Relaxed surfaces of TaNb3C4 (Cmmm)

Miller indices refer to the conventional cell with roughly a = 6.3 Å, b = 9.0 Å, c = 3.2 Å. A slab's termination, or an adsorbate's site, needn't be the most stable one. Unless it was free, the lattice is the bulk crystal's, which may come from another functional.

A (201) slab (16 C, 12 Nb and 4 Ta atoms), relaxed in r2SCAN:
32
Lattice="6.3316 0 0 0.0007 6.3316 0 0 0 21.6436" pbc="T T F"
C 1.591 1.591 7.446
C 4.74 1.59 7.427
C 1.591 4.74 7.427
C 4.741 4.74 7.427
Ta 3.166 3.166 7.606
Nb 6.33 3.167 7.605
Nb 3.168 6.329 7.605
Nb 6.331 6.33 7.615
C 3.157 0.009 9.644
C 0.009 3.157 9.644
C 3.157 3.157 9.636
C 0.01 0.01 9.667
Ta 1.579 1.579 9.776
Nb 4.754 1.577 9.777
Nb 1.578 4.754 9.777
Nb 4.755 4.754 9.775
Ta 0.004 0.004 11.868
Nb 3.161 0.006 11.867
Nb 0.007 3.161 11.867
Nb 3.161 3.161 11.869
C 1.574 1.574 11.977
C 4.759 1.575 11.999
C 1.575 4.758 11.999
C 4.759 4.758 12.007
Nb 1.585 1.585 14.029
Nb 4.748 1.586 14.039
Nb 1.586 4.748 14.039
Ta 4.75 4.749 14.037
C 3.175 3.175 14.217
C 6.325 3.175 14.217
C 3.176 6.325 14.217
C 6.325 6.325 14.197

A (201) slab with H added as an adsorbate (16 C, 1 H, 12 Nb and 4 Ta atoms), relaxed in r2SCAN with the first 16 atoms held:
33
Lattice="6.3316 0 0 0.0007 6.3316 0 0 0 21.6436" pbc="T T F"
C 1.591 1.591 6.196
C 4.74 1.59 6.177
C 1.591 4.74 6.177
C 4.741 4.74 6.177
Ta 3.166 3.166 6.356
Nb 6.33 3.167 6.355
Nb 3.168 6.329 6.355
Nb 6.331 6.33 6.365
C 0.01 0.01 8.417
C 3.157 0.009 8.394
C 0.009 3.157 8.394
C 3.157 3.157 8.386
Ta 1.579 1.579 8.526
Nb 4.754 1.577 8.527
Nb 1.578 4.754 8.527
Nb 4.755 4.754 8.525
Nb 3.227 3.227 10.637
Nb 6.269 3.224 10.637
Nb 3.224 6.268 10.637
Ta 6.283 6.282 10.638
C 1.577 1.577 10.718
C 4.757 1.574 10.756
C 1.574 4.757 10.756
C 4.761 4.761 10.75
Nb 1.588 1.586 12.741
Nb 4.75 1.585 12.806
Nb 1.586 4.75 12.806
C 0.004 0.004 12.936
C 3.169 3.169 12.948
C 3.168 0.001 12.951
C 0.003 3.167 12.951
Ta 4.748 4.748 12.996
H 4.756 4.759 14.804

A (201) slab with H added as an adsorbate (16 C, 1 H, 12 Nb and 4 Ta atoms), relaxed in r2SCAN with the first 16 atoms held:
33
Lattice="6.3316 0 0 0.0007 6.3316 0 0 0 21.6436" pbc="T T F"
C 1.591 1.591 6.196
C 4.74 1.59 6.177
C 1.591 4.74 6.177
C 4.741 4.74 6.177
Ta 3.166 3.166 6.356
Nb 6.33 3.167 6.355
Nb 3.168 6.329 6.355
Nb 6.331 6.33 6.365
C 0.01 0.01 8.417
C 3.157 0.009 8.394
C 0.009 3.157 8.394
C 3.157 3.157 8.386
Ta 1.579 1.579 8.526
Nb 4.754 1.577 8.527
Nb 1.578 4.754 8.527
Nb 4.755 4.754 8.525
Ta 0.047 0.047 10.639
Nb 3.111 0.062 10.639
Nb 0.062 3.111 10.64
Nb 3.11 3.109 10.64
C 1.573 1.573 10.72
C 4.758 4.757 10.743
C 4.759 1.577 10.762
C 1.577 4.759 10.762
Nb 4.748 1.585 12.812
Nb 1.585 4.748 12.812
Ta 4.75 4.751 12.756
C 6.317 6.316 12.94
Nb 1.584 1.583 12.978
C 3.181 3.18 12.955
C 6.317 3.182 12.957
C 3.182 6.317 12.956
H 1.574 1.572 14.795

A (201) slab with Cl added as an adsorbate (16 C, 1 Cl, 12 Nb and 4 Ta atoms), relaxed in r2SCAN with the first 16 atoms held:
33
Lattice="6.3316 0 0 0.0007 6.3316 0 0 0 21.6436" pbc="T T F"
C 1.591 1.591 6.196
C 4.74 1.59 6.177
C 1.591 4.74 6.177
C 4.741 4.74 6.177
Ta 3.166 3.166 6.356
Nb 6.33 3.167 6.355
Nb 3.168 6.329 6.355
Nb 6.331 6.33 6.365
C 0.01 0.01 8.417
C 3.157 0.009 8.394
C 0.009 3.157 8.394
C 3.157 3.157 8.386
Ta 1.579 1.579 8.526
Nb 4.754 1.577 8.527
Nb 1.578 4.754 8.527
Nb 4.755 4.754 8.525
Nb 3.225 3.225 10.636
Nb 6.271 3.223 10.636
Nb 3.223 6.271 10.637
Ta 6.284 6.284 10.637
C 1.577 1.577 10.711
C 4.757 1.574 10.749
C 1.574 4.757 10.749
C 4.761 4.761 10.786
Nb 1.584 1.586 12.735
Nb 4.751 1.586 12.798
Nb 1.586 4.751 12.798
C 0.005 0.006 12.915
C 3.165 0.005 12.931
C 0.005 3.165 12.929
C 3.167 3.167 12.93
Ta 4.751 4.75 13.048
Cl 4.762 4.757 15.422

A (201) slab with Cl added as an adsorbate (16 C, 1 Cl, 12 Nb and 4 Ta atoms), relaxed in r2SCAN with the first 16 atoms held:
33
Lattice="6.3316 0 0 0.0007 6.3316 0 0 0 21.6436" pbc="T T F"
C 1.591 1.591 6.196
C 4.74 1.59 6.177
C 1.591 4.74 6.177
C 4.741 4.74 6.177
Ta 3.166 3.166 6.356
Nb 6.33 3.167 6.355
Nb 3.168 6.329 6.355
Nb 6.331 6.33 6.365
C 0.01 0.01 8.417
C 3.157 0.009 8.394
C 0.009 3.157 8.394
C 3.157 3.157 8.386
Ta 1.579 1.579 8.526
Nb 4.754 1.577 8.527
Nb 1.578 4.754 8.527
Nb 4.755 4.754 8.525
Ta 0.045 0.045 10.638
Nb 3.113 0.059 10.637
Nb 0.059 3.113 10.637
Nb 3.111 3.111 10.636
C 4.756 4.756 10.735
C 1.571 1.571 10.758
C 4.759 1.576 10.752
C 1.576 4.759 10.752
Ta 4.75 4.748 12.747
Nb 4.747 1.582 12.802
Nb 1.584 4.748 12.802
C 3.182 3.182 12.93
C 6.314 3.183 12.932
C 3.184 6.314 12.932
C 6.313 6.313 12.917
Nb 1.583 1.584 13.031
Cl 1.572 1.573 15.422
